Relaxed crystal structures

Ag2Zn2TeO6 (C2/m), relaxed in r2SCAN:
{"group": "C2/m", "cell": {"a": 5.334, "b": 9.18, "c": 6.292, "beta": 96.48}, "sites": [["Ag", "4g", 0, 0.1637, 0], ["Zn", "4h", 0, 0.3376, 0.5], ["Te", "2c", 0, 0, 0.5], ["O", "4i", 0.3253, 0, 0.661], ["O", "8j", 0.1267, 0.1571, 0.3302]]}
